Relaxed structures: Pt3Cr on amorphous HfO2

The learned potential PET-MAD made the oxide and the electrode by melting and quenching. DFT then relaxed the atoms toward forces of 0.1 eV/Å.

A periodic stack of oxide and electrode (Cr21Hf42O84Pt64), relaxed in r2SCAN:
211
Lattice="10.5 0 0 0 10.5 0 0 0 26.7914" pbc="T T T"
O 3.202 0.794 0.062
Hf 4.597 9.861 0.308
Hf 1.278 1.17 0.467
O 8.057 5.165 0.531
Hf 10.348 8.787 0.466
Hf 7.946 1.258 0.738
O 9.835 2.155 0.814
O 0.427 4.62 0.904
O 6.116 2.141 1.072
O 9.024 7.449 1.323
O 8.829 10.043 1.46
O 2.767 5.344 1.554
O 6.604 7.217 1.626
O 1.21 7.722 1.607
O 0.935 10.152 1.736
O 6.224 10.052 1.821
O 5.886 4.613 1.882
O 1.607 2.413 2.103
O 3.77 9.453 2.162
Hf 10.198 3.228 2.537
Hf 7.622 5.556 2.491
Hf 1.192 5.945 2.528
Hf 7.704 8.655 2.486
O 8.065 2.825 2.78
Hf 5.8 2.893 2.925
O 4.267 1.519 2.97
O 9.603 5.098 3.01
Hf 2 9.135 3.122
Hf 5.147 10.283 3.612
Hf 2.645 2.469 3.795
O 7.967 7.008 3.841
O 1.337 4.189 3.908
O 4.294 3.759 4.15
O 1.644 7.294 4.075
O 2.043 0.557 4.16
O 9.997 2.047 4.22
O 6.962 9.418 4.241
O 6.402 1.549 4.39
O 0.218 9.439 4.44
O 7.098 4.54 4.454
O 3.8 9.141 4.628
Hf 8.088 2.523 4.924
Hf 0.454 0.726 5.447
Hf 8.449 5.925 5.515
O 10.459 5.972 5.53
O 5.163 6.744 5.592
O 1.78 2.422 5.749
Hf 4.832 4.828 5.743
Hf 0.452 7.915 5.719
O 8.663 0.739 5.911
O 8.841 7.973 5.934
O 9.218 3.882 6.101
Hf 1.126 4.359 6.061
O 2.928 5.055 6.21
Hf 7.617 9.537 6.194
Hf 4.205 8.282 6.388
O 5.615 9.75 6.4
O 6.069 3.539 6.691
O 2.177 8.221 6.725
O 0.247 9.754 7.047
Pt 1.128 2.054 7.839
Cr 9.118 3.746 8.005
Pt 8.039 1.418 8.109
Cr 6.967 3.845 8.168
Pt 7.948 6.063 8.154
Cr 1.296 8.843 8.375
Pt 3.396 0.74 8.593
Pt 5.841 9.897 8.564
Pt 10.399 6.914 8.702
Pt 5.738 7.171 8.724
Cr 10.118 10.43 8.677
Pt 8.159 8.631 8.843
Pt 3.39 5.965 8.895
Pt 1.042 4.561 9.006
Pt 3.429 3.317 9.124
Pt 3.508 8.683 9.297
Pt 5.685 1.87 9.533
Pt 10.139 2.2 9.901
Pt 5.796 4.719 10.129
Cr 7.749 2.887 10.227
Pt 9.178 4.982 10.313
Pt 1.566 0.242 10.419
Pt 8.139 0.392 10.599
Pt 10.142 8.908 10.573
Pt 1.726 7.163 10.743
Cr 4.008 0.353 10.952
Cr 2.975 4.882 11.094
Cr 7.248 6.906 11.081
Pt 6.004 9.405 11.115
Cr 1.722 2.952 11.18
Pt 4.578 6.99 11.216
Pt 4.258 2.689 11.725
Cr 0.853 5.001 11.767
Cr 7.439 5.482 12.209
Pt 10.177 0.729 12.337
Pt 9.547 3.315 12.348
Pt 9.651 6.817 12.31
Pt 6.836 2.944 12.525
Pt 3.619 8.98 12.661
Pt 8.254 9.09 12.664
Pt 2.463 0.976 12.921
Pt 5.055 4.997 12.923
Pt 0.959 8.959 12.868
Pt 5.311 0.576 13.156
Pt 2.366 3.923 13.447
Pt 2.069 6.634 13.367
Pt 6.085 7.551 13.355
Pt 7.932 0.988 13.922
Cr 0.081 5.13 14.141
Pt 0.508 2.254 14.436
Pt 4.593 2.741 14.541
Pt 8.214 6.299 14.631
Cr 10.444 7.41 14.624
Pt 8.512 3.539 14.783
Pt 10.049 10.144 14.858
Pt 3.828 5.689 15.136
Pt 4.726 9.073 15.091
Pt 7.542 8.887 15.308
Pt 2.052 9.102 15.384
Pt 6.183 4.548 15.627
Pt 2.742 1.228 15.698
Pt 6.084 0.799 15.834
Cr 2.571 3.669 15.971
Cr 9.344 1.613 16.128
Cr 5.892 7.06 16.09
Pt 1.437 6.405 16.276
Pt 0.165 3.997 16.488
Cr 3.627 7.549 16.751
Pt 10.05 8.359 16.904
Pt 8.288 5.085 17.066
Cr 5.981 9.123 17.298
Pt 0.868 0.269 17.39
Pt 4.589 2.676 17.39
Pt 7.331 2.524 17.462
Pt 8.207 10.345 17.592
Pt 3.6 10.005 17.666
Pt 3.45 5.003 17.91
Pt 7.816 7.55 17.855
Cr 1.783 8.296 17.98
Pt 1.997 2.651 18.21
Cr 6.045 4.622 18.254
Pt 9.794 2.256 18.378
Pt 5.161 7.006 18.539
Pt 5.769 0.655 18.677
Cr 2.414 6.951 19.104
O 6.786 4.586 19.745
O 0.933 6.107 20.029
Hf 2.526 0.379 20.12
O 9.77 3.484 20.257
Hf 1.169 4.149 20.526
O 5.465 6.859 20.615
Hf 7.422 7.555 20.581
Hf 7.85 3.037 20.7
O 2.722 7.89 20.714
O 0.875 10.024 20.695
O 9.331 8.409 20.798
O 7.981 1.026 20.968
O 2.531 2.258 20.968
O 5.697 2.535 20.997
Hf 0.725 7.847 21.256
O 6.421 9.108 21.307
O 3.971 10.133 21.263
O 2.932 4.946 21.622
Hf 5.823 0.584 21.68
Hf 9.464 10.338 21.798
Hf 4.466 8.073 21.869
Hf 3.99 3.206 21.963
O 7.926 6.327 22.032
O 0.786 3.955 22.482
O 7.849 3.606 22.595
O 10.279 1.294 22.741
O 0.387 6.555 22.797
O 0.464 9.021 23.012
O 4.555 1.604 23.057
O 5.132 6.235 23.153
O 6.973 0.749 23.317
O 8.541 9.296 23.276
O 2.907 7.645 23.404
Hf 2.048 5.529 23.486
Hf 6.96 5.506 23.57
O 5.166 8.957 23.622
Hf 0.945 2.471 23.82
O 2.979 3.448 23.776
O 2.253 0.723 24.123
Hf 9.498 7.642 24.054
Hf 7.764 2.317 24.29
O 7.204 7.436 24.334
O 6.235 3.656 24.51
Hf 1.798 9.254 24.574
Hf 6.947 9.6 24.605
O 9.685 2.846 24.714
O 8.755 5.739 24.938
Hf 4.599 7.328 24.899
Hf 3.805 1.78 25.023
O 0.872 4.851 25.072
O 3.173 5.871 25.261
O 0.545 7.815 25.421
O 5.327 0.513 25.531
O 7.936 0.609 25.68
O 5.879 5.878 25.847
O 8.697 8.571 25.822
O 1.692 2.629 25.879
O 3.355 8.726 25.877
O 0.576 10.289 25.951
Hf 9.635 4.306 26.118
O 5.936 8.512 26.203
O 7.845 3.031 26.268
O 4.147 3.427 26.361
Hf 7.5 7.044 26.499
Hf 2.413 4.537 26.554
Hf 6.07 3.99 26.667

A periodic stack of oxide and electrode (Cr21Hf42O84Pt64), relaxed in r2SCAN:
211
Lattice="10.5 0 0 0 10.5 0 0 0 27.3129" pbc="T T T"
O 3.484 3.959 0.021
O 9.647 0.286 0.205
Hf 2.801 1.977 0.259
O 8.485 3.509 0.491
O 1.563 5.965 0.463
Hf 5.843 7.123 0.52
Hf 5.357 10.425 0.548
Hf 6.516 2.963 0.579
O 4.217 8.711 0.832
O 1.351 8.566 0.902
O 4.047 6.302 1.004
O 6.861 8.928 1.034
O 9.688 5.547 1.246
O 4.712 1.891 1.283
O 9.441 8.336 1.338
Hf 10.446 3.685 1.641
O 2.213 0.558 1.661
O 7.249 6.351 1.825
Hf 0.144 10.09 1.779
O 2.006 3.154 1.95
Hf 0.411 6.961 2.013
Hf 3.549 4.651 2.095
O 5.524 4.168 2.194
O 10.359 1.732 2.366
O 7.121 2.307 2.503
O 5.314 10.419 2.593
Hf 7.841 8.256 2.808
O 8.751 10.201 2.793
O 0.839 5.11 3.119
O 2.182 7.65 3.142
Hf 3.862 9.062 3.153
Hf 7.168 4.73 3.336
O 5.482 7.95 3.34
Hf 5.371 1.775 3.448
Hf 1.994 1.59 3.482
O 9.032 3.742 3.522
Hf 8.668 1.503 3.63
O 9.495 7.281 3.626
O 3.648 2.939 3.727
O 3.7 5.596 3.847
O 0.937 10.212 3.8
O 3.617 0.447 4.312
O 7.172 6.274 4.505
O 6.856 1.076 4.697
O 5.985 3.757 4.736
O 0.833 2.451 4.812
O 7.546 8.742 4.76
Hf 0.252 4.316 4.897
Hf 2.421 6.895 5
O 3.692 8.435 5.166
O 9.305 0.667 5.344
Hf 3.994 4.186 5.406
Hf 5.751 7.669 5.446
O 0.713 7.779 5.602
O 1.999 4.961 5.668
Hf 8.871 7.135 5.675
Hf 0.323 9.802 5.704
O 9.467 5.279 5.983
O 5.653 9.638 6.188
Hf 7.607 10.338 6.216
O 4.469 6.091 6.275
O 3.878 2.315 6.362
Hf 3.957 0.229 6.502
O 9.187 8.965 6.622
O 1.915 0.002 6.658
O 7.141 7.23 6.841
Pt 6.501 3.788 6.869
Cr 4.099 3.197 8.028
Cr 4.66 5.258 7.967
Pt 7.45 1.672 8.085
Cr 1.586 10.435 8.526
Cr 8.429 3.976 8.641
Pt 2.129 4.751 8.616
Pt 9.808 0.635 8.677
Pt 7.278 6.205 8.746
Pt 3.785 9.042 8.695
Pt 5.066 0.838 8.961
Pt 0.073 3.189 9.029
Pt 9.319 8.369 9.012
Pt 1.463 7.892 9.081
Pt 9.995 5.8 9.153
Pt 2.586 1.82 9.446
Pt 6.101 3.677 9.447
Pt 7.439 10.124 9.696
Pt 3.8 6.557 9.765
Pt 5.797 8.126 10.133
Pt 8.326 2.156 10.654
Pt 3.741 3.972 10.693
Pt 0.319 9.797 10.705
Cr 8.136 4.84 10.775
Cr 6.017 5.765 10.991
Pt 1.455 5.958 10.987
Pt 3.327 10.251 10.969
Pt 8.203 7.489 11.186
Pt 0.679 1.945 11.309
Pt 5.414 1.975 11.494
Cr 1.904 8.214 11.591
Cr 6.031 9.971 11.775
Cr 2.991 2.07 12.192
Pt 9.823 5.779 12.543
Pt 4.243 8.19 12.512
Pt 9.387 0.428 12.673
Pt 1.596 4.01 12.71
Pt 6.672 4.025 12.711
Pt 9.324 3.24 12.872
Cr 7.437 9.317 12.855
Pt 4.253 5.266 12.958
Pt 10.175 8.341 12.955
Pt 1.654 10.444 13.035
Cr 7.261 1.589 13.075
Pt 6.548 6.869 13.192
Pt 4.251 0.343 13.47
Pt 1.961 6.734 13.571
Pt 3.289 2.906 14.494
Cr 0.207 4.682 14.65
Pt 8.15 5.323 14.681
Cr 3.029 8.905 14.739
Cr 7.658 2.799 14.848
Pt 5.772 9.02 14.772
Pt 10.404 1.843 14.908
Pt 8.037 0.193 15.019
Pt 8.411 8.004 15.034
Pt 5.598 4.259 15.243
Pt 4.179 6.795 15.153
Pt 0.453 9.681 15.196
Pt 5.66 1.515 15.298
Pt 0.399 7.019 15.729
Pt 2.325 5.011 15.853
Pt 2.71 0.563 15.977
Pt 9.318 3.665 16.492
Cr 1.525 2.753 16.592
Pt 6.366 6.696 16.563
Cr 8.917 6.18 16.869
Cr 3.849 2.663 17.025
Pt 4.248 8.725 17.108
Pt 6.899 9.388 17.208
Cr 0.531 0.739 17.275
Pt 6.673 2.917 17.355
Pt 9.551 9.071 17.397
Pt 8.558 1.043 17.648
Pt 1.695 9.006 17.602
Pt 5.016 0.677 17.748
Pt 4.683 4.926 17.666
Cr 0.434 5.402 17.731
Pt 2.653 6.619 18.06
Cr 2.459 1.294 18.401
Pt 7.829 7.363 18.625
Pt 10.48 2.703 18.668
Pt 2.409 3.933 18.659
Pt 8.374 4.574 18.725
Cr 0.145 7.096 18.652
O 2.691 1.036 20.297
O 7.294 4.538 20.541
O 10.442 6.789 20.488
O 7.529 8.075 20.835
Hf 1.258 2.353 21.002
Hf 8.321 6.273 21.005
O 5.488 10.236 21.196
O 1.786 4.241 21.39
O 9.985 2.093 21.687
Hf 4.06 0.855 21.831
O 4.633 2.955 21.862
Hf 1.033 6.069 22.064
Hf 6.331 4.086 22.221
Hf 6.906 9.319 22.241
O 8.996 9.976 22.361
O 9.563 5.743 22.55
O 6.92 5.988 22.577
O 3.046 6.133 22.599
O 2.333 1.989 22.805
O 3.039 9.706 22.865
Hf 3.119 3.956 23.045
O 7.853 3.229 23.111
O 6.938 0.725 23.214
Hf 8.912 1.346 23.154
O 1.079 7.781 23.212
O 5.344 8.142 23.328
Hf 3.313 7.843 23.679
O 4.991 4.708 23.784
O 1.034 4.779 23.848
O 8.024 8.218 23.811
Hf 10.03 8.926 23.827
O 4.518 1.014 23.913
Hf 9.316 4.503 24.077
O 0.419 0.239 24.195
Hf 6.668 6.946 24.428
Hf 2.765 0.311 24.626
O 9.877 2.665 24.551
O 2.989 3.559 25.024
O 7.675 5.212 25.014
Hf 6.188 0.968 25.111
O 8.465 0.53 25.213
O 2.706 6.335 25.446
O 2.893 8.908 25.407
O 9.825 8.647 25.736
Hf 4.748 4.614 25.785
O 5.139 6.746 25.845
Hf 10.308 1.337 25.947
O 5.87 2.896 25.857
Hf 1.512 4.792 25.93
O 10.019 5.255 25.867
O 6.245 9.605 25.913
O 1.708 0.893 26.257
O 4.139 0.76 26.392
O 7.577 7.323 26.501
Hf 8.256 9.382 26.708
Hf 8.354 5.49 27.042
O 0.726 3.055 27.07
Hf 2.744 7.599 27.139
O 6.288 4.98 27.216
O 6.936 1.05 27.287

A periodic stack of oxide and electrode (Cr21Hf42O84Pt64), relaxed in r2SCAN:
211
Lattice="10.5 0 0 0 10.5 0 0 0 26.8634" pbc="T T T"
O 2.861 7.944 0.292
Hf 5.026 5.573 0.38
Hf 1.178 0.988 0.558
O 9.409 0.784 0.725
Hf 8.051 3.722 0.659
O 7.441 9.207 0.695
O 9.366 7.439 0.807
Hf 3.949 2.756 0.926
O 7.093 5.48 0.897
O 5.37 0.953 1.098
O 0.622 9.46 1.085
O 1.899 3.142 1.434
Hf 1.043 7.422 1.367
O 5.351 7.354 1.389
Hf 4.09 9.17 1.522
Hf 7.392 7.416 1.605
O 2.703 0.103 1.752
O 4.401 4.592 2.019
O 7.349 2.421 2.103
O 9.651 3.474 2.068
Hf 9.127 1.411 2.619
O 0.682 1.317 2.656
O 0.904 5.866 2.739
O 4.226 2.276 2.93
O 2.638 8.144 2.89
O 7.724 0.089 3.121
Hf 5.977 1.205 3.062
O 0.073 8.292 3.197
O 4.914 9.813 3.312
Hf 0.836 3.671 3.389
O 7.225 8.105 3.414
Hf 1.286 9.988 3.407
O 7.935 5.719 3.669
Hf 4.441 4.023 3.973
O 2.545 4.608 4.18
Hf 10.048 6.716 4.329
O 9.104 2.337 4.433
O 4.874 5.995 4.428
Hf 2.759 6.699 4.355
O 6.308 3.147 4.473
O 10.003 10.467 4.526
O 10.102 4.679 4.719
Hf 8.164 4.059 4.818
O 2.652 0.071 4.871
Hf 8.014 9.563 4.873
Hf 6.666 6.825 4.953
O 6.178 0.618 5.089
O 1.125 2.46 5.149
Hf 4.538 9.689 5.329
O 1.15 6.897 5.404
O 8.705 7.72 5.443
O 4.075 2.859 5.675
O 3.574 7.979 5.684
O 6.257 8.614 5.749
Hf 9.82 1.456 6.14
O 7.206 5.27 6.196
Hf 2.485 1.636 6.335
Hf 5.869 2.176 6.363
O 8.394 0.09 6.572
O 7.986 2.746 6.623
O 4.447 0.607 6.899
O 0.911 0.536 6.967
Pt 3.072 7.511 7.763
Pt 2.649 4.798 7.963
Cr 7.093 5.027 8.055
Pt 0.678 9.38 8.214
Cr 7.929 3.459 8.411
Pt 0.292 3.625 8.351
Pt 7.229 7.61 8.408
Pt 5.067 3.272 8.633
Pt 8.523 10.194 8.614
Cr 4.684 0.647 8.81
Cr 0.987 6.95 8.905
Pt 4.947 5.966 9.004
Pt 2.659 2.298 9.139
Pt 9.319 5.65 9.122
Pt 5.004 8.828 9.161
Cr 9.488 8.072 9.262
Pt 2.69 10.092 9.675
Pt 6.673 1.471 9.883
Pt 9.412 1.906 9.868
Cr 2.712 4.861 10.298
Pt 2.983 7.41 10.448
Cr 7.112 9.079 10.499
Pt 6.561 4.327 10.635
Cr 6.554 6.966 10.733
Cr 0.686 8.385 10.68
Cr 1.063 3.661 10.795
Cr 0.613 6.094 11.012
Pt 1.249 1.168 11.215
Pt 9.279 10.031 11.195
Pt 4.434 0.79 11.411
Pt 9.185 4.241 11.448
Pt 8.918 7.234 11.579
Pt 4.564 5.751 11.917
Pt 3.434 3.185 11.96
Pt 5.157 8.553 11.962
Cr 9.191 1.783 12.267
Pt 6.879 0.294 12.364
Pt 2.534 9.409 12.407
Pt 1.974 5.301 12.917
Pt 7.135 5.717 12.867
Pt 7.276 3.026 12.968
Pt 0.649 7.676 13.192
Pt 0.571 2.924 13.287
Pt 0.254 0.025 13.454
Cr 2.658 1.155 13.554
Pt 8.631 8.761 13.759
Pt 4.996 2.163 13.896
Pt 9.817 5.423 13.871
Pt 3.577 7.372 13.921
Pt 4.672 10.006 14.23
Pt 4.935 4.886 14.422
Pt 6.219 7.8 14.366
Pt 8.392 0.841 14.489
Pt 2.751 3.45 14.848
Pt 2.159 9.444 15.247
Pt 8.873 3.267 15.34
Pt 7.326 5.396 15.491
Pt 1.632 6.541 15.534
Pt 0.954 1.467 15.632
Cr 0.61 4.218 15.684
Cr 3.504 1.182 15.756
Pt 9.358 7.272 15.835
Cr 10.185 9.709 15.906
Pt 6.172 0.967 15.976
Cr 7.587 9.294 16.033
Pt 4.303 6.717 16.527
Cr 5.304 9.066 16.538
Pt 4.715 3.29 16.618
Cr 6.86 7.371 16.808
Pt 8.934 0.993 17.121
Cr 0.911 8.179 17.097
Pt 2.483 4.798 17.372
Cr 8.275 4.368 17.485
Pt 10.489 5.712 17.742
Pt 2.473 2.2 17.815
Pt 10.434 3.064 17.784
Pt 2.994 8.799 18.032
Pt 0.826 0.054 18.055
Pt 4.47 0.561 18.094
Pt 6.834 2.497 18.076
Pt 5.949 5.048 18.078
Pt 9.198 8.77 18.159
Pt 6.909 10.155 18.313
Pt 8.062 6.44 18.73
Pt 5.517 7.856 18.763
O 4.424 1.287 20.125
Hf 1.871 4.919 20.137
O 3.78 5.151 20.096
O 0.926 0.265 20.397
O 0.812 6.661 20.382
O 9.514 8.733 20.37
Hf 1.207 8.754 20.361
O 1.706 2.993 20.812
Hf 5.566 5.553 20.803
O 5.297 7.611 20.923
O 8.191 1.363 21.042
Hf 2.613 1.144 21.072
O 6.421 3.658 21.102
Hf 6.182 1.606 21.276
O 2.881 9.443 21.353
O 9.932 4.53 21.487
O 6.55 10.067 21.577
Hf 8.637 9.979 21.735
O 7.61 5.863 21.793
Hf 9.607 6.745 21.766
Hf 4.807 9.203 21.998
O 2.177 5.058 22.249
Hf 8.11 3.864 22.33
O 0.492 8.306 22.319
O 4.375 0.831 22.518
Hf 0.862 3.532 22.719
O 8.149 8.132 22.664
O 4.989 5.724 22.765
O 1.891 1.697 23.018
O 6.94 2.215 23.133
O 9.848 0.083 23.276
O 9.582 2.885 23.52
O 9.802 6.01 23.605
Hf 6.768 6.816 23.608
O 5.292 8.375 23.727
Hf 3.307 5.312 23.931
O 7.202 4.682 24.03
Hf 0.852 9.299 23.998
O 4.213 3.334 24.14
O 2.46 7.13 24.244
Hf 3.46 1.369 24.338
O 2.822 9.834 24.432
O 1.59 4.179 24.532
Hf 6.135 3.104 24.738
Hf 9.44 1.462 24.959
O 5.375 1.155 25.052
O 4.813 6.334 25.342
Hf 3.792 8.159 25.28
O 10.332 8.226 25.293
O 7.672 7.07 25.354
O 8.178 10.346 25.357
Hf 9.519 6.352 25.512
O 0.411 0.097 25.614
O 7.752 2.335 25.959
O 0.289 2.433 26.175
O 2.904 1.654 26.336
Hf 6.456 0.183 26.41
O 9.448 4.548 26.366
Hf 1.242 4.177 26.539
O 4.944 9.373 26.491
O 3.285 4.535 26.579
O 0.88 6.136 26.684
O 5.691 3.597 26.771
Hf 9.376 9.366 26.762

A periodic stack of oxide and electrode (Cr21Hf42O84Pt64), relaxed in r2SCAN:
211
Lattice="10.5 0 0 0 10.5 0 0 0 26.6467" pbc="T T T"
Hf 5.45 1.745 0.013
Hf 8.639 8.936 0.091
Hf 5.529 6.599 0.171
O 1.782 0.111 0.449
O 6.84 8.404 0.746
O 4.317 0.166 0.751
O 1.248 5.039 0.901
O 9.754 7.413 0.925
O 1.868 7.828 0.995
O 6.867 0.794 1.196
O 3.841 5.562 1.323
O 4.382 8.121 1.276
O 5.065 3.076 1.395
O 6.911 5.513 1.378
O 9.325 4.601 1.604
O 10.278 1.982 1.704
O 2.517 2.863 1.658
O 9.397 9.827 1.72
Hf 5.687 9.658 2.118
Hf 2.577 0.773 2.282
Hf 0.581 3.797 2.341
Hf 8.413 1.26 2.483
Hf 0.028 8.182 2.656
Hf 3.465 7.053 2.765
O 7.564 2.999 2.909
Hf 4.051 3.826 2.886
O 1.401 9.791 3.021
Hf 7.999 5.008 3.161
O 1.452 6.843 3.324
O 4.106 10.483 3.276
O 9.2 6.772 3.473
O 7.179 10.316 3.455
O 4.728 5.566 3.622
O 5.156 8.255 3.616
O 2.1 4.349 3.742
O 1.716 1.698 3.91
O 9.708 4.031 4.065
O 9.31 1.111 4.444
O 4.261 2.701 4.524
O 9.963 8.961 4.571
Hf 0.776 0.027 4.846
O 7.194 6.069 4.82
O 3.275 7.288 4.893
Hf 1.694 5.917 5.171
Hf 4.251 9.235 5.215
Hf 7.597 0.127 5.352
Hf 8.769 7.316 5.415
Hf 2.341 2.965 5.55
Hf 5.083 6.051 5.595
O 5.581 0.275 5.662
O 2.432 9.882 5.699
Hf 9.625 2.895 5.778
O 7.549 2.063 6.036
O 5.797 4.207 6.032
O 3.274 4.984 5.993
O 0.794 4.188 6.073
O 0.181 6.879 6.15
O 7.736 8.841 6.092
O 0.683 1.657 6.194
Hf 5.433 2.275 6.308
O 5.121 7.901 6.532
O 3.478 2.233 7.022
Pt 6.19 4.606 8.01
Cr 0.069 6.424 7.958
Pt 8.588 3.613 8.127
Pt 8.166 6.333 8.109
Pt 2.102 0.757 8.241
Pt 4.972 8.514 8.545
Pt 7.772 8.958 8.452
Pt 2.159 8.579 8.555
Pt 5.587 0.706 8.843
Pt 8.16 1.125 8.899
Pt 10.318 10.009 8.949
Pt 4.268 3.025 9.105
Cr 10.05 7.605 9.388
Pt 0.039 2.257 9.498
Pt 4.439 5.764 9.525
Pt 1.862 6.163 9.569
Pt 10.018 4.902 9.882
Cr 3.467 10.214 9.968
Pt 7.159 4.894 10.377
Cr 6.375 2.424 10.484
Cr 2.744 4.19 10.646
Cr 3.568 8.021 10.573
Pt 2.33 1.798 10.7
Cr 8.069 9.425 10.695
Pt 5.607 9.425 10.999
Cr 9.567 0.659 11.102
Cr 8.506 2.728 11.058
Pt 1.257 8.902 11.075
Cr 4.97 4.098 11.356
Pt 8.378 7.053 11.42
Pt 5.721 6.803 11.646
Pt 4.651 1.448 11.945
Pt 0.461 6.443 11.889
Pt 0.702 3.555 12.031
Pt 7.221 0.744 12.215
Pt 3.161 6.14 12.175
Pt 8.902 4.701 12.538
Pt 3.34 9.694 12.577
Pt 0.979 0.645 12.669
Pt 9.636 9.026 12.691
Cr 7.077 8.712 12.903
Pt 3.119 3.239 13.07
Pt 6.689 3.387 13.083
Pt 9.254 1.988 13.389
Pt 7.221 6.324 13.911
Pt 1.893 7.796 13.884
Pt 4.666 7.735 14.084
Pt 5.457 10.33 14.199
Pt 1.484 5.021 14.279
Pt 4.692 5.095 14.258
Cr 1.046 2.55 14.4
Pt 9.863 6.931 14.371
Pt 8.251 10.245 14.618
Pt 2.842 0.965 14.946
Pt 4.942 2.495 14.907
Pt 0.532 9.855 14.974
Pt 9.378 4.202 15.087
Pt 6.689 8.237 15.686
Cr 3.172 9.115 15.671
Pt 7.296 1.845 15.854
Pt 6.731 4.48 15.927
Cr 3.045 3.883 15.978
Pt 9.882 1.599 16.069
Pt 2.889 6.471 16.1
Cr 9.082 8.52 16.093
Cr 8.416 6.294 16.293
Cr 0.962 3.447 16.48
Pt 5.071 0.217 16.867
Pt 0.307 5.767 16.87
Cr 1.596 0.331 17.095
Pt 1.168 8.28 17.115
Cr 5.528 2.769 17.407
Pt 4.646 8.026 17.52
Pt 8.885 3.883 17.722
Pt 4.59 5.14 17.712
Pt 3.231 2.004 17.94
Pt 7.152 9.314 18.036
Cr 3.038 9.898 18.013
Pt 9.712 10.176 17.971
Pt 6.757 6.56 18.135
Pt 9.233 7.466 18.263
Pt 7.475 1.607 18.425
Pt 2.134 4.417 18.413
Pt 0.487 2.117 18.51
Cr 6.692 4.169 18.647
O 10.445 7.424 19.927
O 2.784 9.392 19.903
Hf 0.721 9.259 20.062
O 1.083 0.931 20.353
Hf 4.809 8.575 20.404
O 4.861 0.129 20.472
O 6.514 4.367 20.465
O 7.461 1.83 20.58
O 4.256 2.75 20.57
O 2.135 5.184 20.689
Hf 3.053 1.045 20.752
Hf 4.111 4.766 20.788
O 9.015 5.238 20.766
O 5.106 6.586 20.832
O 6.809 8.502 20.827
Hf 7.277 6.431 20.905
O 9.957 2.648 21.061
Hf 0.411 6.07 21.3
O 9.87 9.871 21.39
Hf 5.768 1.629 21.601
Hf 8.311 3.488 21.555
O 1.377 7.807 21.912
O 8.762 7.439 22.124
Hf 8.073 9.385 22.216
Hf 0.07 1.211 22.285
O 1.953 0.079 22.409
O 4.228 8.656 22.522
O 6.34 10.436 22.543
O 3.956 1.498 22.66
O 4.433 4.613 22.731
O 7.186 5.475 22.849
O 8.764 0.628 23.146
O 1.379 2.787 23.068
O 6.654 2.774 23.091
O 10.349 5.613 23.184
Hf 2.38 8.818 23.25
O 9.131 3.164 23.445
Hf 8.611 6.677 24.026
O 7.302 8.477 23.984
Hf 5.833 4.483 24.062
Hf 5.486 9.481 24.124
Hf 2.644 1.577 24.18
Hf 0.289 3.956 24.427
O 0.732 0.692 24.48
Hf 8.021 1.749 24.624
O 3.473 10.169 24.693
O 6.273 0.604 25.096
O 1.81 5.268 25.137
O 1.92 8.06 25.077
O 9.675 7.967 25.165
O 3.983 2.58 25.427
O 7.09 5.948 25.411
O 9.609 5.411 25.537
O 4.81 8.076 25.479
O 4.638 5.182 25.61
O 1.491 2.77 25.743
O 6.81 3.209 25.721
O 8.934 0.307 25.9
O 9.393 2.848 25.861
Hf 0.732 6.756 26.249
Hf 0.209 1.206 26.377
Hf 2.937 4.224 26.478
Hf 3.114 9.038 26.485
Hf 8.166 4.54 26.642
